Relaxed structures from a DFT study of Ru(dmpd) adsorbed on Ru(10-15)

They can include metastable forms and reference structures, such as a clean host or a free molecule. Learned potentials proposed many of the starting structures, and made any amorphous part.

A slab (C7H11Ru81), relaxed in rev-vdW-DF2 with the first 40 atoms held:
99
Lattice="12.5651 0 0 -1.1695 10.7792 0 0 0 25" pbc="T T F"
Ru 6.883 0.747 6
Ru 6.591 3.442 6
Ru 6.299 6.136 6
Ru 6.006 8.831 6
Ru 0.308 0.034 6.134
Ru 0.016 2.728 6.134
Ru -0.276 5.423 6.134
Ru -0.569 8.118 6.134
Ru 4.544 1.856 6.803
Ru 4.252 4.551 6.803
Ru 3.96 7.246 6.803
Ru 3.667 9.941 6.803
Ru 10.535 1.143 6.937
Ru 10.242 3.838 6.937
Ru 9.95 6.533 6.937
Ru 9.657 9.227 6.937
Ru 2.498 0.271 7.607
Ru 2.205 2.966 7.607
Ru 1.913 5.661 7.607
Ru 1.621 8.355 7.607
Ru 8.196 2.252 7.741
Ru 7.903 4.947 7.741
Ru 7.611 7.642 7.741
Ru 7.318 10.337 7.741
Ru 0.159 1.381 8.411
Ru -0.134 4.075 8.411
Ru -0.426 6.77 8.411
Ru -0.718 9.465 8.411
Ru 6.149 0.667 8.544
Ru 5.857 3.362 8.544
Ru 5.564 6.057 8.544
Ru 5.272 8.752 8.544
Ru 10.385 2.49 9.214
Ru 10.092 5.185 9.214
Ru 9.8 7.88 9.214
Ru 9.508 10.574 9.214
Ru 3.81 1.777 9.348
Ru 3.518 4.471 9.348
Ru 3.225 7.166 9.348
Ru 2.933 9.861 9.348
Ru 8.347 0.906 10.014
Ru 8.056 3.6 10.006
Ru 7.757 6.287 10.012
Ru 7.461 8.991 10.009
Ru 1.761 0.19 10.127
Ru 1.474 2.89 10.114
Ru 1.185 5.584 10.118
Ru 0.886 8.279 10.134
Ru 5.999 2.019 10.798
Ru 5.708 4.703 10.8
Ru 5.418 7.41 10.794
Ru 5.131 10.097 10.796
Ru 11.987 1.295 10.929
Ru 11.097 9.379 10.948
Ru 11.677 4.004 10.96
Ru 11.391 6.689 10.959
Ru 3.634 3.122 11.646
Ru 3.35 5.824 11.639
Ru 3.043 8.515 11.65
Ru 3.922 0.421 11.653
Ru 9.635 2.402 11.712
Ru 9.334 5.098 11.728
Ru 9.05 7.723 11.721
Ru 8.766 10.556 11.737
Ru 1.609 1.558 12.318
Ru 1.317 4.247 12.318
Ru 1.01 6.916 12.336
Ru 0.694 9.624 12.339
Ru 7.538 0.83 12.483
Ru 7.259 3.515 12.471
Ru 6.955 6.199 12.479
Ru 6.674 8.9 12.549
Ru 11.928 2.677 13.139
Ru 11.643 5.365 13.134
Ru 11.206 8.031 13.114
Ru 5.314 1.942 13.232
Ru 5.024 4.63 13.236
Ru 4.735 7.335 13.235
Ru 4.442 10.025 13.236
Ru 10.974 10.749 13.165
Ru 8.92 9.218 13.795
H 9.336 1.541 14.918
C 11.923 3.756 15.08
C 12.235 1.313 15.233
C 11.31 2.44 15.178
H 9.331 3.28 15.232
H 11.258 4.608 15.331
H 0.713 1.618 15.376
H 0.38 3.888 15.445
C 10.882 10.678 15.437
C 9.838 2.337 15.486
C 9.611 9.967 15.637
H 0.478 10.354 15.554
H -0.496 8.873 15.704
H 8.735 10.582 15.895
C -0.459 9.946 15.96
H 9.701 9.096 16.308
H 9.692 2.146 16.564
H -0.428 10.024 17.063

A slab (C7H11Ru81), relaxed in rev-vdW-DF2 with the first 40 atoms held:
99
Lattice="12.5651 0 0 -1.1695 10.7792 0 0 0 25" pbc="T T F"
Ru 6.883 0.747 6
Ru 6.591 3.442 6
Ru 6.299 6.136 6
Ru 6.006 8.831 6
Ru 0.308 0.034 6.134
Ru 0.016 2.728 6.134
Ru -0.276 5.423 6.134
Ru -0.569 8.118 6.134
Ru 4.544 1.856 6.803
Ru 4.252 4.551 6.803
Ru 3.96 7.246 6.803
Ru 3.667 9.941 6.803
Ru 10.535 1.143 6.937
Ru 10.242 3.838 6.937
Ru 9.95 6.533 6.937
Ru 9.657 9.227 6.937
Ru 2.498 0.271 7.607
Ru 2.205 2.966 7.607
Ru 1.913 5.661 7.607
Ru 1.621 8.355 7.607
Ru 8.196 2.252 7.741
Ru 7.903 4.947 7.741
Ru 7.611 7.642 7.741
Ru 7.318 10.337 7.741
Ru 0.159 1.381 8.411
Ru -0.134 4.075 8.411
Ru -0.426 6.77 8.411
Ru -0.718 9.465 8.411
Ru 6.149 0.667 8.544
Ru 5.857 3.362 8.544
Ru 5.564 6.057 8.544
Ru 5.272 8.752 8.544
Ru 10.385 2.49 9.214
Ru 10.092 5.185 9.214
Ru 9.8 7.88 9.214
Ru 9.508 10.574 9.214
Ru 3.81 1.777 9.348
Ru 3.518 4.471 9.348
Ru 3.225 7.166 9.348
Ru 2.933 9.861 9.348
Ru 8.336 0.901 10.002
Ru 8.045 3.599 9.999
Ru 7.766 6.295 10.014
Ru 7.471 8.986 10.004
Ru 1.768 0.192 10.114
Ru 1.468 2.885 10.122
Ru 1.171 5.581 10.119
Ru 0.89 8.276 10.111
Ru 6.011 2.029 10.801
Ru 5.727 4.698 10.788
Ru 5.414 7.411 10.793
Ru 5.118 10.093 10.798
Ru 11.974 1.306 10.932
Ru 11.689 3.998 10.938
Ru 11.384 6.699 10.929
Ru 11.089 9.386 10.942
Ru 3.615 3.117 11.631
Ru 3.314 5.824 11.625
Ru 3.929 0.427 11.655
Ru 9.631 2.349 11.726
Ru 9.043 7.795 11.737
Ru 3.049 8.515 11.656
Ru 8.748 10.49 11.733
Ru 9.34 5.133 11.778
Ru 1.6 1.517 12.334
Ru 1.289 4.228 12.329
Ru 1.001 6.945 12.335
Ru 0.694 9.622 12.328
Ru 7.555 0.779 12.46
Ru 6.971 6.237 12.485
Ru 6.675 8.923 12.464
Ru 7.285 3.472 12.621
Ru 11.806 2.664 13.12
Ru 11.575 5.362 13.103
Ru 11.315 8.036 13.086
Ru 11.017 10.766 13.085
Ru 5.292 1.921 13.24
Ru 4.965 4.666 13.236
Ru 4.695 7.364 13.224
Ru 4.433 10.011 13.227
Ru 9.702 3.788 13.854
H 7.306 6.042 14.489
C 6.219 5.815 14.712
C 6.805 3.307 14.77
H 8.149 0.943 14.997
H 6.226 2.342 14.996
C 5.91 4.452 15.12
H 5.798 6.625 15.334
C 8.151 3.094 15.36
C 8.499 1.675 15.747
H 9.582 1.531 15.872
C 8.967 4.15 15.851
H 8.588 5.173 15.913
H 4.45 3.27 16.205
C 4.942 4.253 16.265
H 4.158 5.026 16.276
H 9.749 3.906 16.576
H 8.004 1.43 16.706
H 5.482 4.303 17.229

A slab (C7H11Ru81), relaxed in rev-vdW-DF2 with the first 40 atoms held:
99
Lattice="12.5651 0 0 -1.1695 10.7792 0 0 0 25" pbc="T T F"
Ru 6.883 0.747 6
Ru 6.591 3.442 6
Ru 6.299 6.136 6
Ru 6.006 8.831 6
Ru 0.308 0.034 6.134
Ru 0.016 2.728 6.134
Ru -0.276 5.423 6.134
Ru -0.569 8.118 6.134
Ru 4.544 1.856 6.803
Ru 4.252 4.551 6.803
Ru 3.96 7.246 6.803
Ru 3.667 9.941 6.803
Ru 10.535 1.143 6.937
Ru 10.242 3.838 6.937
Ru 9.95 6.533 6.937
Ru 9.657 9.227 6.937
Ru 2.498 0.271 7.607
Ru 2.205 2.966 7.607
Ru 1.913 5.661 7.607
Ru 1.621 8.355 7.607
Ru 8.196 2.252 7.741
Ru 7.903 4.947 7.741
Ru 7.611 7.642 7.741
Ru 7.318 10.337 7.741
Ru 0.159 1.381 8.411
Ru -0.134 4.075 8.411
Ru -0.426 6.77 8.411
Ru -0.718 9.465 8.411
Ru 6.149 0.667 8.544
Ru 5.857 3.362 8.544
Ru 5.564 6.057 8.544
Ru 5.272 8.752 8.544
Ru 10.385 2.49 9.214
Ru 10.092 5.185 9.214
Ru 9.8 7.88 9.214
Ru 9.508 10.574 9.214
Ru 3.81 1.777 9.348
Ru 3.518 4.471 9.348
Ru 3.225 7.166 9.348
Ru 2.933 9.861 9.348
Ru 8.342 0.902 10.011
Ru 8.044 3.604 10.021
Ru 7.749 6.304 10.002
Ru 7.468 8.99 10.008
Ru 1.771 0.192 10.117
Ru 1.466 2.889 10.123
Ru 1.18 5.578 10.128
Ru 0.893 8.279 10.117
Ru 6.004 2.016 10.79
Ru 5.712 4.709 10.793
Ru 5.416 7.409 10.803
Ru 5.122 10.094 10.804
Ru 11.684 4.001 10.93
Ru 11.091 9.378 10.945
Ru 11.978 1.297 10.954
Ru 11.388 6.689 10.953
Ru 3.929 0.42 11.646
Ru 3.631 3.122 11.646
Ru 3.051 8.51 11.641
Ru 9.646 2.336 11.718
Ru 9.341 5.188 11.724
Ru 3.336 5.812 11.652
Ru 9.036 7.806 11.74
Ru 8.743 10.489 11.726
Ru 1.621 1.521 12.315
Ru 1.292 4.237 12.325
Ru 1.011 6.944 12.33
Ru 0.693 9.621 12.327
Ru 7.538 0.805 12.482
Ru 6.959 6.218 12.48
Ru 6.676 8.906 12.476
Ru 7.231 3.504 12.571
Ru 11.54 5.343 13.11
Ru 11.333 8.046 13.091
Ru 11.044 10.735 13.124
Ru 5.313 1.945 13.231
Ru 11.834 2.627 13.161
Ru 5.02 4.635 13.234
Ru 4.723 7.329 13.234
Ru 4.435 10.018 13.237
Ru 9.491 3.769 13.771
C 11.694 1.278 14.994
H 10.651 1.054 15.219
H 1.739 1.895 15.248
H 12.384 0.443 15.276
C 12.247 2.588 15.28
H 1.57 3.659 15.41
C 11.449 3.795 15.433
H -0.471 4.685 15.537
C 1.13 2.693 15.703
H 9.124 2.079 15.779
C 8.992 3.162 15.792
C 10.091 4.071 15.842
H 10.515 6.209 15.929
H 8.792 5.798 16.076
H 8.041 3.496 16.211
C 9.809 5.474 16.344
H 1.207 2.601 16.802
H 9.892 5.497 17.444

A slab (C7H11Ru81), relaxed in rev-vdW-DF2 with the first 40 atoms held:
99
Lattice="12.5651 0 0 -1.1695 10.7792 0 0 0 25" pbc="T T F"
Ru 6.883 0.747 6
Ru 6.591 3.442 6
Ru 6.299 6.136 6
Ru 6.006 8.831 6
Ru 0.308 0.034 6.134
Ru 0.016 2.728 6.134
Ru -0.276 5.423 6.134
Ru -0.569 8.118 6.134
Ru 4.544 1.856 6.803
Ru 4.252 4.551 6.803
Ru 3.96 7.246 6.803
Ru 3.667 9.941 6.803
Ru 10.535 1.143 6.937
Ru 10.242 3.838 6.937
Ru 9.95 6.533 6.937
Ru 9.657 9.227 6.937
Ru 2.498 0.271 7.607
Ru 2.205 2.966 7.607
Ru 1.913 5.661 7.607
Ru 1.621 8.355 7.607
Ru 8.196 2.252 7.741
Ru 7.903 4.947 7.741
Ru 7.611 7.642 7.741
Ru 7.318 10.337 7.741
Ru 0.159 1.381 8.411
Ru -0.134 4.075 8.411
Ru -0.426 6.77 8.411
Ru -0.718 9.465 8.411
Ru 6.149 0.667 8.544
Ru 5.857 3.362 8.544
Ru 5.564 6.057 8.544
Ru 5.272 8.752 8.544
Ru 10.385 2.49 9.214
Ru 10.092 5.185 9.214
Ru 9.8 7.88 9.214
Ru 9.508 10.574 9.214
Ru 3.81 1.777 9.348
Ru 3.518 4.471 9.348
Ru 3.225 7.166 9.348
Ru 2.933 9.861 9.348
Ru 8.342 0.906 10.009
Ru 8.057 3.597 10.009
Ru 7.752 6.284 10.004
Ru 7.462 8.988 10.02
Ru 1.763 0.185 10.121
Ru 1.477 2.888 10.111
Ru 1.187 5.579 10.113
Ru 0.886 8.279 10.131
Ru 5.997 2.017 10.802
Ru 5.71 4.704 10.801
Ru 5.42 7.406 10.794
Ru 5.127 10.098 10.793
Ru 11.977 1.305 10.946
Ru 11.674 4.003 10.938
Ru 11.097 9.387 10.937
Ru 11.392 6.69 10.95
Ru 3.634 3.123 11.643
Ru 3.347 5.817 11.639
Ru 3.04 8.515 11.65
Ru 3.927 0.421 11.651
Ru 9.629 2.401 11.727
Ru 9.332 5.095 11.738
Ru 9.063 7.713 11.719
Ru 8.761 10.548 11.746
Ru 1.627 1.551 12.311
Ru 1.281 4.228 12.322
Ru 1.017 6.905 12.329
Ru 0.693 9.621 12.335
Ru 7.538 0.829 12.479
Ru 7.262 3.51 12.473
Ru 6.96 6.195 12.478
Ru 6.649 8.89 12.553
Ru 11.949 2.67 13.117
Ru 11.623 5.361 13.089
Ru 11.226 8.031 13.1
Ru 5.311 1.941 13.234
Ru 5.022 4.629 13.235
Ru 4.724 7.328 13.231
Ru 4.442 10.021 13.234
Ru 10.964 10.767 13.177
Ru 8.956 9.106 13.813
C 11.792 1.376 14.994
H 10.735 1.6 15.148
H -0.089 2.205 15.285
C 12.282 0.067 15.372
H 1.8 0.671 15.428
H 8.901 0.793 15.392
C 10.21 9.725 15.636
C 8.106 8.521 15.74
H 0.368 9.716 15.723
H 8.628 7.559 15.805
H 7.032 8.483 15.925
H 10.733 8.789 15.88
C 8.804 9.74 15.942
C -0.042 10.722 15.904
C 9.175 0.199 16.281
H 7.064 10.679 16.762
H 1.134 0.123 16.995
H 9.73 0.849 16.972
